Relaxed structures from a DFT study of a Ga dangling bond (backed by two As and one O) near the interface of Al2O3 on cation-terminated In0.5Ga0.5As(001)

They can include metastable forms and reference structures, such as a clean host or a free molecule. Learned potentials proposed many of the starting structures, and made any amorphous part.

A reaction's end (Al58As48Ga28H3In28O98, charge +1), relaxed in r2SCAN:
263
Lattice="11.849 0 0 0 11.7451 0 0.4268 0.5867 31.418" pbc="T T T"
In 6.536 5.636 0.024
In 0.467 0.124 0.061
Ga 9.104 3.146 0.109
O 7.897 10.612 0.136
Ga 2.669 3.318 0.242
In 11.449 6.603 0.278
In 6.146 0.068 0.465
Ga 2.912 9.176 0.86
Ga 8.989 9.283 0.851
As 4.4 4.737 1.515
As 7.666 1.813 1.665
As 10.274 4.713 1.668
As 7.553 7.469 1.747
As 1.699 1.666 1.825
As 1.566 7.465 1.832
As 10.567 10.78 1.889
As 4.438 10.626 2.008
In 0.065 3.21 3.118
In 5.938 3.264 3.078
Ga 9.038 0.36 3.223
Ga 3.124 6.076 3.185
Ga 8.899 6.07 3.245
In 6.014 8.955 3.281
In 0.097 9.108 3.315
Ga 3.023 0.342 3.394
As 1.714 4.619 4.628
As 7.659 10.525 4.62
As 4.483 1.787 4.718
As 10.332 1.824 4.714
As 7.542 4.616 4.694
As 4.356 7.577 4.732
As 10.318 7.559 4.676
As 1.706 10.533 4.792
In 6.058 0.225 6.121
In 0.118 6.103 6.103
Ga 8.977 9.056 6.126
In 11.904 0.288 6.159
Ga 3.058 3.2 6.152
Ga 8.943 3.208 6.176
In 5.994 6.118 6.166
Ga 3.045 9.059 6.221
As 1.691 1.731 7.622
As 7.618 1.698 7.638
As 4.404 4.649 7.642
As 10.352 4.657 7.607
As 1.674 7.565 7.638
As 7.607 7.603 7.614
As 4.445 10.532 7.626
As 10.328 10.518 7.615
Ga 8.992 6.126 9.047
Ga 3.057 0.248 9.061
Ga 8.976 0.224 9.092
In 6.016 3.176 9.085
In 11.926 3.176 9.094
Ga 3.043 6.105 9.09
In 6.005 9.046 9.101
In 11.904 9.029 9.079
As 4.416 1.708 10.545
As 7.639 4.665 10.529
As 1.681 10.501 10.509
As 10.348 1.683 10.573
As 1.663 4.668 10.566
As 4.426 7.536 10.569
As 10.338 7.537 10.575
As 7.611 10.499 10.571
In 6.036 0.266 12.01
Ga 3.047 3.193 11.966
Ga 8.99 3.199 11.991
In 6.074 6.111 12.045
Ga 3.013 9.007 11.951
Ga 8.941 8.979 12.003
In 11.948 11.929 12.019
In 11.932 6.095 12.092
As 1.7 1.724 13.422
As 10.312 10.416 13.44
As 4.406 10.454 13.36
As 7.629 1.772 13.467
As 4.447 4.62 13.46
As 1.668 7.618 13.547
As 10.359 4.58 13.569
As 7.64 7.548 13.603
Ga 3.067 11.934 14.751
Ga 9.02 11.988 14.81
Ga 3.113 6.119 14.884
In 5.986 9.12 14.932
In 11.924 3.026 15.014
In 5.954 3.12 14.986
In 11.745 8.916 15.034
Ga 9.016 6.024 15.066
As 1.507 10.671 16.192
As 4.51 1.385 16.331
As 1.883 4.51 16.296
As 7.509 10.75 16.304
As 4.42 7.61 16.428
As 10.498 1.331 16.48
H 9.347 2.396 16.464
As 7.53 4.58 16.544
As 10.369 7.378 16.702
Ga 2.777 9.071 17.506
Ga 3.151 2.847 17.649
Ga 8.79 9.129 17.558
In 6.346 6.529 17.818
In 0.612 5.972 17.953
Ga 8.674 3.017 18.125
O 1.471 7.896 18.214
In 6.101 0.377 18.277
O 7.396 8.192 18.434
In 1.212 11.786 18.541
O 1.696 2.096 18.633
O 7.853 1.561 18.93
O 4.396 3.365 18.939
H 9.858 3.644 18.882
O 2.807 10.261 19.016
O 8.733 10.222 19.168
O 3.43 6.066 19.507
O 4.349 0.758 19.614
O 0.721 4.73 19.706
O 5.73 10.286 19.677
Al 4.625 4.87 19.791
O 6.12 5.863 19.809
Al 0.958 8.441 19.771
Al 7.227 9.346 19.788
O 11.307 9.323 19.825
Al 1.173 3.034 20.045
O 11.768 11.734 20.129
Al 10.18 10.747 20.162
Al 4.066 10.84 20.163
Al 4.416 2.295 20.596
O 11.895 7.148 20.656
Al 8.047 1.522 20.772
O 11.508 2.577 20.806
O 6.313 2.245 20.91
O 2.345 8.396 20.882
Al 3.173 6.869 20.992
O 9.625 0.583 21.104
O 2.625 3.016 21.067
Al 0.505 5.588 21.234
O 7.21 8.274 21.229
O 4.797 4.066 21.381
Al 6.242 6.754 21.378
O 8.602 3.171 21.464
Al 10.909 8.487 21.473
O 9.546 9.732 21.54
Al 11.47 0.937 21.708
O 3.246 10.675 21.807
Al 10.331 3.356 21.927
Al 6.739 3.738 21.924
O 7.381 11.953 21.909
O 2.169 5.713 21.957
O 4.601 6.985 21.997
O 4.337 1.254 22.187
O 10.971 5.002 22.186
O 1.308 0.994 22.417
Al 3.099 4.136 22.436
O 6.965 5.484 22.377
Al 2.192 9.313 22.429
O 9.849 7.481 22.501
O 0.365 9.178 22.503
Al 6.024 1.122 22.62
Al 8.437 8.646 22.569
Al 9.018 11.497 22.811
Al 2.917 12.147 22.857
O 10.891 11.524 23.09
O 11.05 2.367 23.22
O 6.564 2.732 23.363
Al 10.291 6.092 23.488
O 1.629 3.816 23.599
O 2.888 8.142 23.602
O 4.187 4.796 23.699
Al 1.111 2.122 23.821
Al 3.828 6.605 23.824
O 8.529 10.028 23.753
O 8.862 1.214 23.924
O 7.595 7.735 23.878
Al 11.865 10.318 23.855
Al 7.29 6.03 24.071
O 1.851 10.399 24.063
O 8.977 5.221 24.238
O 6.199 0.49 24.375
O 2.841 1.352 24.38
O 11.775 6.418 24.418
Al 7.365 1.806 24.61
Al 1.204 5.165 24.736
O 5.303 6.84 24.752
Al 10.343 1.696 24.879
Al 2.433 9.019 25.081
O 12.125 1.486 25.23
Al 5.068 4.681 25.249
O 2.654 5.996 25.249
Al 8.179 8.973 25.158
O 11.05 9.595 25.233
O 6.829 4.812 25.259
O 6.367 9.574 25.427
O 9.495 7.6 25.567
Al 8.572 4.166 25.709
Al 11.426 7.816 25.713
O 10.272 3.385 25.759
Al 3.726 1.499 25.911
Al 5.418 8.184 25.924
Al 6.096 11.258 25.859
O 4.662 3.056 25.97
O 7.862 2.548 26.074
O 1.272 8.354 26.197
O 3.75 8.79 26.204
O 9.769 0.521 26.253
O 1.064 4.338 26.304
O 4.592 11.828 26.547
O 8.617 9.727 26.736
Al 10.306 10.537 26.713
Al 0.762 1.078 26.847
O 4.558 5.385 26.908
Al 2.65 5.135 27.029
O 11.174 6.591 27.044
O 2.416 1.518 27.137
Al 11.442 3.693 27.084
Al 9.408 6.671 27.066
O 6.614 7.488 27.087
O 12.115 11.203 27.061
O 6.966 12.081 27.204
O 8.767 5.054 27.259
Al 8.487 1.29 27.363
Al 2.625 8.131 27.589
Al 4.887 3.688 27.742
O 11.564 2.096 27.863
O 1.946 6.487 27.978
Al 5.634 6.349 28.13
Al 7.66 8.847 28.067
O 3.132 3.838 28.213
O 10.852 9.464 28.212
Al 12.138 6.228 28.448
O 4.2 7.591 28.384
Al 5.441 12.13 28.368
O 4.937 2.114 28.47
O 8.846 2.673 28.541
O 6.305 4.629 28.468
O 8.894 7.473 28.483
O 6.09 9.722 28.464
Al 12.233 10.442 28.621
Al 8.049 4.228 28.725
O 11.776 4.517 28.682
O 1.984 9.554 28.678
Al 3.105 1.98 28.774
O 9.258 12.051 28.802
Al 10.559 1.444 29.221
O 3.739 11.925 29.16
Al 5.21 8.579 29.44
Al 10.026 8.487 29.472
O 8.47 9.511 29.545
O 11.462 7.199 29.683
O 11.76 11.799 29.714
O 6.198 7.122 29.751
Al 3.043 10.494 29.766
Al 8.1 11.172 29.794
O 6.548 12.05 29.834
O 1.733 2.153 29.919
Al 0.648 3.556 30.024
O 8.342 4.754 30.44
O 10.902 2.698 30.57
O 4.186 9.389 30.587
H 4.131 3.259 30.683
O 1.5 4.67 31.073
O 10.484 8.817 31.194
O 2.142 10.786 31.246

A reaction's end (Al58As48Ga28H3In28O98, charge +1), relaxed in r2SCAN:
263
Lattice="11.849 0 0 0 11.7451 0 0.4268 0.5867 31.418" pbc="T T T"
In 6.536 5.631 0.019
In 0.468 0.111 0.061
Ga 9.104 3.137 0.103
O 7.904 10.607 0.13
Ga 2.672 3.313 0.241
In 11.445 6.601 0.275
In 6.15 0.06 0.46
Ga 2.915 9.168 0.855
Ga 8.992 9.278 0.851
As 4.399 4.737 1.512
As 7.665 1.81 1.66
As 10.272 4.708 1.661
As 7.551 7.468 1.741
As 1.696 1.663 1.821
As 1.564 7.462 1.829
As 10.567 10.778 1.889
As 4.437 10.622 2
In 0.064 3.21 3.118
In 5.94 3.265 3.075
Ga 9.038 0.363 3.224
Ga 3.125 6.076 3.185
Ga 8.899 6.071 3.24
In 6.013 8.956 3.28
In 0.099 9.108 3.316
Ga 3.024 0.342 3.389
As 1.713 4.623 4.625
As 7.656 10.53 4.618
As 4.481 1.789 4.712
As 10.33 1.83 4.717
As 7.542 4.622 4.69
As 4.355 7.581 4.733
As 10.315 7.564 4.672
As 1.707 10.537 4.79
In 6.057 0.233 6.121
Ga 3.058 3.203 6.15
In 0.12 6.113 6.1
Ga 8.976 9.065 6.125
In 11.907 0.295 6.16
Ga 8.941 3.22 6.18
In 5.998 6.124 6.168
Ga 3.044 9.067 6.224
As 1.692 1.739 7.624
As 7.611 1.712 7.637
As 4.404 4.655 7.637
As 10.356 4.675 7.606
As 1.667 7.579 7.639
As 7.608 7.615 7.614
As 4.44 10.544 7.629
As 10.325 10.53 7.613
Ga 8.978 0.247 9.089
Ga 3.053 0.257 9.073
In 6.004 3.182 9.095
In 11.927 3.189 9.093
Ga 3.043 6.114 9.08
Ga 9.003 6.151 9.052
In 11.897 9.046 9.087
In 6.004 9.061 9.101
As 7.649 4.674 10.51
As 1.665 10.524 10.523
As 4.406 1.715 10.568
As 10.348 1.704 10.573
As 1.673 4.675 10.562
As 4.414 7.551 10.554
As 10.338 7.567 10.599
As 7.613 10.522 10.56
Ga 2.994 9.009 11.947
In 6.047 0.275 12.019
Ga 3.031 3.2 11.992
Ga 8.994 3.225 11.994
In 6.089 6.134 12.002
Ga 8.944 9.04 12.025
In 11.943 11.966 12.041
In 11.954 6.107 12.087
As 4.385 10.468 13.339
As 4.489 4.634 13.429
As 1.643 1.784 13.485
As 7.641 1.791 13.472
As 10.303 10.488 13.485
As 10.347 4.632 13.563
As 1.657 7.637 13.561
As 7.621 7.577 13.567
Ga 3.047 11.951 14.726
Ga 3.151 6.127 14.834
Ga 8.999 0.301 14.899
In 5.963 9.123 14.902
In 5.981 3.148 14.988
In 11.775 3.045 15.096
Ga 9.083 6.162 15.055
In 11.681 8.905 15.059
As 1.972 4.408 16.193
As 1.548 10.614 16.15
As 4.563 1.336 16.291
As 7.476 10.727 16.297
As 4.46 7.564 16.433
As 7.678 4.542 16.521
As 10.504 1.322 16.635
As 10.402 7.384 16.762
Ga 2.835 9.085 17.495
Ga 8.796 9.095 17.489
Ga 8.678 2.513 17.6
Ga 3.184 2.736 17.611
In 6.44 6.457 17.778
In 1.624 5.803 18.218
O 1.537 7.876 18.216
In 6.078 12.026 18.26
O 7.39 8.166 18.392
In 1.132 11.765 18.449
O 1.723 2.05 18.64
O 7.829 1.495 18.89
O 4.358 3.361 18.931
O 2.811 10.265 18.992
O 8.727 10.188 19.137
H 9.446 5.912 19.439
O 3.36 6.022 19.53
O 4.378 0.737 19.609
Al 7.229 9.309 19.747
O 5.715 10.235 19.667
O 0.812 4.655 19.784
Al 4.633 4.84 19.795
O 6.06 5.888 19.784
Al 0.94 8.405 19.752
O 11.289 9.268 19.808
H 9.067 5.533 19.958
Al 1.206 2.946 20.082
Al 10.166 10.702 20.131
Al 4.055 10.821 20.149
O 11.765 11.68 20.103
Al 4.436 2.268 20.592
Al 8.05 1.505 20.723
O 11.938 7.115 20.691
O 11.5 2.532 20.786
O 6.327 2.246 20.884
O 2.347 8.391 20.863
O 9.624 0.555 21.074
O 2.654 2.955 21.099
Al 3.159 6.875 21.052
O 7.221 8.251 21.203
Al 0.511 5.55 21.271
O 8.621 3.15 21.428
O 4.799 4.057 21.376
Al 6.253 6.743 21.362
Al 10.913 8.454 21.465
O 9.549 9.706 21.526
Al 11.465 0.883 21.676
O 3.242 10.663 21.797
Al 10.34 3.318 21.922
Al 6.772 3.713 21.908
O 7.386 11.941 21.882
O 2.189 5.691 21.988
O 4.614 6.959 21.981
O 4.361 1.229 22.18
O 10.971 4.964 22.195
O 6.98 5.465 22.35
O 1.302 0.967 22.397
Al 2.183 9.308 22.42
Al 3.112 4.098 22.452
O 9.849 7.454 22.492
Al 8.439 8.626 22.549
O 0.361 9.162 22.493
Al 6.042 1.098 22.612
Al 9.016 11.476 22.786
Al 2.924 12.141 22.834
O 10.887 11.499 23.069
O 11.057 2.344 23.218
O 6.584 2.712 23.346
Al 10.286 6.069 23.485
O 1.625 3.79 23.594
O 2.885 8.116 23.579
O 4.195 4.768 23.706
O 8.524 10.009 23.733
Al 1.097 2.093 23.806
Al 3.815 6.574 23.844
Al 11.859 10.297 23.846
O 8.87 1.192 23.908
O 7.593 7.715 23.857
Al 7.286 6.01 24.056
O 1.844 10.372 24.056
O 8.971 5.197 24.227
O 6.213 0.47 24.364
O 2.84 1.337 24.36
O 11.772 6.393 24.411
Al 7.377 1.784 24.6
Al 1.196 5.139 24.733
O 5.302 6.827 24.74
Al 10.343 1.675 24.874
Al 2.428 8.992 25.066
Al 8.176 8.955 25.14
O 12.123 1.454 25.22
O 6.83 4.793 25.247
O 2.645 5.976 25.241
O 11.044 9.576 25.224
Al 5.075 4.646 25.251
O 6.366 9.556 25.413
O 9.491 7.578 25.552
Al 8.573 4.148 25.703
Al 11.421 7.796 25.705
O 10.274 3.367 25.752
Al 3.722 1.474 25.898
Al 5.417 8.169 25.914
Al 6.099 11.24 25.85
O 4.666 3.027 25.967
O 7.865 2.529 26.063
O 9.765 0.503 26.246
O 1.267 8.331 26.185
O 3.744 8.764 26.188
O 1.063 4.315 26.3
O 4.591 11.806 26.53
O 8.612 9.707 26.72
Al 10.301 10.519 26.705
Al 0.76 1.056 26.84
O 4.554 5.362 26.898
Al 2.646 5.112 27.029
O 11.168 6.575 27.038
O 2.414 1.497 27.125
Al 11.439 3.673 27.082
Al 9.402 6.657 27.058
O 6.61 7.47 27.076
O 12.11 11.182 27.055
O 8.762 5.039 27.25
O 6.965 12.064 27.197
Al 8.485 1.276 27.36
Al 2.62 8.111 27.58
Al 4.884 3.664 27.742
O 11.562 2.075 27.855
O 1.94 6.467 27.97
Al 5.63 6.332 28.122
Al 7.652 8.834 28.055
O 3.13 3.815 28.207
O 10.844 9.447 28.205
Al 12.131 6.212 28.445
O 4.195 7.572 28.373
O 6.076 9.707 28.443
Al 5.441 12.104 28.362
O 4.935 2.09 28.467
O 8.835 2.66 28.532
O 6.3 4.612 28.46
O 8.887 7.46 28.473
Al 12.227 10.421 28.616
Al 8.045 4.215 28.72
O 11.774 4.5 28.676
O 1.978 9.532 28.67
Al 3.102 1.954 28.765
O 9.26 12.038 28.796
O 3.733 11.9 29.144
Al 10.567 1.422 29.22
Al 5.205 8.563 29.428
Al 10.016 8.474 29.466
O 8.459 9.499 29.533
O 6.195 7.109 29.74
O 11.453 7.185 29.677
O 11.761 11.779 29.71
Al 3.037 10.473 29.759
Al 8.103 11.161 29.791
O 6.546 12.028 29.829
O 1.73 2.133 29.909
Al 0.65 3.54 30.02
O 8.341 4.746 30.431
O 10.902 2.683 30.562
O 4.182 9.37 30.578
H 4.131 3.25 30.681
O 1.502 4.657 31.062
O 10.48 8.813 31.184
O 2.14 10.773 31.239

A reaction's end (Al58As48Ga28H3In28O98, charge +1), relaxed in r2SCAN:
263
Lattice="11.849 0 0 0 11.7451 0 0.4268 0.5867 31.418" pbc="T T T"
In 6.557 5.618 0.03
In 0.491 0.103 0.066
Ga 9.125 3.124 0.113
O 7.906 10.588 0.141
Ga 2.69 3.305 0.25
In 11.46 6.592 0.285
In 6.158 0.053 0.459
Ga 2.936 9.161 0.864
Ga 9.003 9.267 0.859
As 4.404 4.74 1.52
As 7.668 1.805 1.663
As 10.278 4.707 1.672
As 1.701 1.664 1.831
As 1.57 7.465 1.838
As 7.555 7.464 1.751
As 10.572 10.778 1.891
As 4.444 10.629 2.01
In 0.067 3.212 3.124
In 5.939 3.261 3.076
Ga 9.037 0.361 3.225
Ga 3.122 6.077 3.192
Ga 8.899 6.07 3.248
In 6.017 8.958 3.282
In 0.099 9.109 3.319
Ga 3.023 0.344 3.397
As 1.701 4.634 4.637
As 7.648 10.539 4.625
As 4.472 1.799 4.721
As 10.319 1.839 4.715
As 7.529 4.626 4.692
As 4.345 7.594 4.73
As 10.307 7.572 4.679
As 1.697 10.547 4.794
In 6.044 0.241 6.127
In 0.102 6.122 6.113
Ga 8.965 9.074 6.128
In 11.894 0.307 6.155
Ga 3.045 3.216 6.156
Ga 8.927 3.226 6.177
In 5.979 6.132 6.16
Ga 3.034 9.079 6.222
As 7.593 1.73 7.64
As 1.669 1.755 7.625
As 4.381 4.68 7.641
As 10.32 4.687 7.613
As 1.652 7.601 7.639
As 7.58 7.626 7.609
As 4.419 10.559 7.633
As 10.307 10.551 7.611
Ga 3.029 0.277 9.071
Ga 8.956 0.263 9.089
In 5.99 3.212 9.087
In 11.899 3.205 9.089
Ga 3.014 6.138 9.085
Ga 8.956 6.16 9.055
In 5.981 9.071 9.098
In 11.889 9.079 9.078
As 4.378 1.754 10.546
As 7.596 4.704 10.547
As 1.633 10.562 10.536
As 10.317 1.726 10.576
As 1.623 4.711 10.554
As 4.384 7.58 10.566
As 10.307 7.597 10.559
As 7.586 10.537 10.554
In 6.016 0.311 11.983
Ga 2.989 3.232 11.961
Ga 8.961 3.239 12
Ga 2.968 9.049 11.952
Ga 8.933 9.051 11.998
In 11.907 0.259 12.061
In 6.008 6.148 12.052
In 11.883 6.145 12.066
As 4.349 10.539 13.331
As 1.621 1.839 13.468
As 7.605 1.797 13.467
As 4.364 4.656 13.46
As 1.599 7.661 13.536
As 10.269 10.492 13.482
As 10.315 4.654 13.564
As 7.619 7.6 13.553
Ga 3.023 0.29 14.734
In 6.027 9.242 14.82
Ga 8.977 0.306 14.887
In 5.88 3.128 14.937
Ga 2.927 6.066 14.872
In 11.913 3.23 15.103
Ga 8.97 6.104 15.054
In 11.727 8.996 15.059
As 4.353 7.711 16.163
As 1.494 10.763 16.173
As 4.454 1.457 16.342
As 7.445 10.799 16.33
As 7.652 4.405 16.411
As 10.365 1.588 16.497
As 1.727 4.727 16.522
As 10.29 7.458 16.705
Ga 2.78 9.137 17.336
H 6.823 5.276 17.355
Ga 8.667 9.117 17.543
Ga 3.083 2.939 17.641
In 0.417 0.525 18.045
Ga 8.879 2.797 18
In 5.644 7.005 18.201
O 1.537 7.985 18.157
In 6.075 0.424 18.293
In 0.377 6.231 18.295
O 7.251 8.252 18.477
O 1.648 2.141 18.594
O 7.867 1.483 18.934
O 4.37 3.364 18.952
H 9.591 3.749 18.996
O 2.813 10.037 19.061
O 8.766 10.185 19.152
O 3.72 6.194 19.45
O 4.334 0.726 19.592
Al 1.381 8.977 19.593
O 0.833 4.663 19.741
O 5.716 10.271 19.725
Al 4.74 4.813 19.832
O 6.229 5.832 19.845
O 11.532 9.347 19.836
Al 7.249 9.387 19.86
O 11.708 11.777 19.974
Al 1.209 2.981 20.08
Al 10.237 10.662 20.143
Al 4.03 10.812 20.141
O 11.823 6.973 20.457
Al 4.418 2.241 20.605
Al 8.062 1.469 20.756
O 11.518 2.532 20.809
O 6.327 2.204 20.908
O 2.331 8.312 20.935
Al 3.23 6.846 20.988
O 9.629 0.508 21.121
O 2.664 2.939 21.096
Al 0.535 5.534 21.233
O 7.255 8.248 21.249
Al 11.048 8.354 21.342
O 4.825 4.023 21.403
Al 6.316 6.722 21.437
O 9.641 9.566 21.433
O 8.624 3.099 21.509
Al 11.479 0.874 21.652
O 3.208 10.623 21.784
Al 10.356 3.304 21.947
Al 6.805 3.672 21.943
O 2.236 5.659 21.898
O 7.397 11.903 21.912
O 4.652 6.945 22.011
O 4.362 1.171 22.178
O 11.035 4.927 22.223
O 1.308 0.947 22.39
Al 3.133 4.089 22.448
O 7.011 5.42 22.403
O 9.955 7.399 22.476
Al 8.564 8.567 22.532
O 0.395 9.051 22.517
Al 2.207 9.242 22.466
Al 6.042 1.062 22.629
Al 9.043 11.487 22.817
Al 2.915 12.097 22.837
O 10.925 11.444 23.03
O 11.07 2.318 23.24
O 6.577 2.673 23.375
Al 10.346 6.034 23.496
O 1.656 3.777 23.596
O 2.936 8.094 23.629
O 4.218 4.756 23.71
O 8.612 9.969 23.698
Al 1.108 2.076 23.801
Al 3.875 6.565 23.841
O 7.669 7.681 23.847
Al 11.864 10.225 23.822
O 8.893 1.167 23.948
Al 7.347 5.985 24.087
O 1.855 10.337 24.059
O 9.025 5.172 24.254
O 2.854 1.303 24.361
O 11.82 6.367 24.44
O 6.234 12.18 24.381
Al 7.388 1.757 24.623
Al 1.24 5.115 24.752
O 5.354 6.805 24.755
Al 10.371 1.668 24.905
Al 8.228 8.935 25.122
Al 2.46 8.982 25.098
O 12.151 1.446 25.233
O 11.077 9.55 25.237
Al 5.106 4.632 25.255
O 6.867 4.767 25.268
O 2.69 5.95 25.261
O 6.41 9.53 25.404
O 9.529 7.558 25.568
Al 8.606 4.124 25.725
Al 11.459 7.769 25.718
O 10.303 3.347 25.782
Al 3.745 1.455 25.896
Al 5.454 8.151 25.923
Al 6.125 11.207 25.865
O 4.69 3.01 25.971
O 7.893 2.506 26.081
O 1.302 8.312 26.212
O 3.784 8.753 26.215
O 1.099 4.292 26.318
O 9.801 12.231 26.271
O 4.617 11.788 26.54
O 8.645 9.692 26.713
Al 10.338 10.498 26.71
Al 0.79 1.04 26.848
O 4.592 5.344 26.911
Al 2.682 5.097 27.039
O 2.444 1.484 27.131
Al 11.476 3.657 27.1
Al 9.436 6.637 27.071
O 11.202 6.554 27.057
O 6.637 7.454 27.093
O 12.147 11.164 27.066
O 6.993 12.041 27.207
O 8.792 5.022 27.269
Al 8.512 1.255 27.376
Al 2.652 8.091 27.601
Al 4.916 3.648 27.748
O 11.596 2.059 27.873
O 1.972 6.447 27.989
Al 5.659 6.315 28.137
Al 7.681 8.82 28.051
O 3.163 3.8 28.22
O 10.87 9.438 28.218
O 4.222 7.55 28.398
O 6.101 9.693 28.442
Al 5.461 12.089 28.364
O 4.964 2.075 28.475
O 8.866 2.644 28.549
O 6.328 4.595 28.479
Al 12.163 6.197 28.462
O 8.916 7.448 28.48
Al 0.407 10.408 28.628
Al 8.072 4.199 28.734
O 11.799 4.485 28.693
O 2.005 9.515 28.689
Al 3.129 1.943 28.77
O 9.279 12.026 28.818
Al 10.589 1.41 29.231
O 3.756 11.889 29.152
Al 5.235 8.552 29.439
Al 10.039 8.463 29.474
O 8.479 9.486 29.535
O 11.482 7.177 29.689
O 11.784 11.766 29.722
O 6.227 7.099 29.754
Al 3.064 10.462 29.769
Al 8.117 11.144 29.799
O 6.56 12.011 29.835
O 1.761 2.124 29.923
Al 0.674 3.526 30.033
O 8.365 4.735 30.445
O 10.927 2.669 30.579
O 4.214 9.364 30.591
H 4.159 3.238 30.703
O 1.521 4.648 31.075
O 10.491 8.798 31.196
O 2.165 10.766 31.247
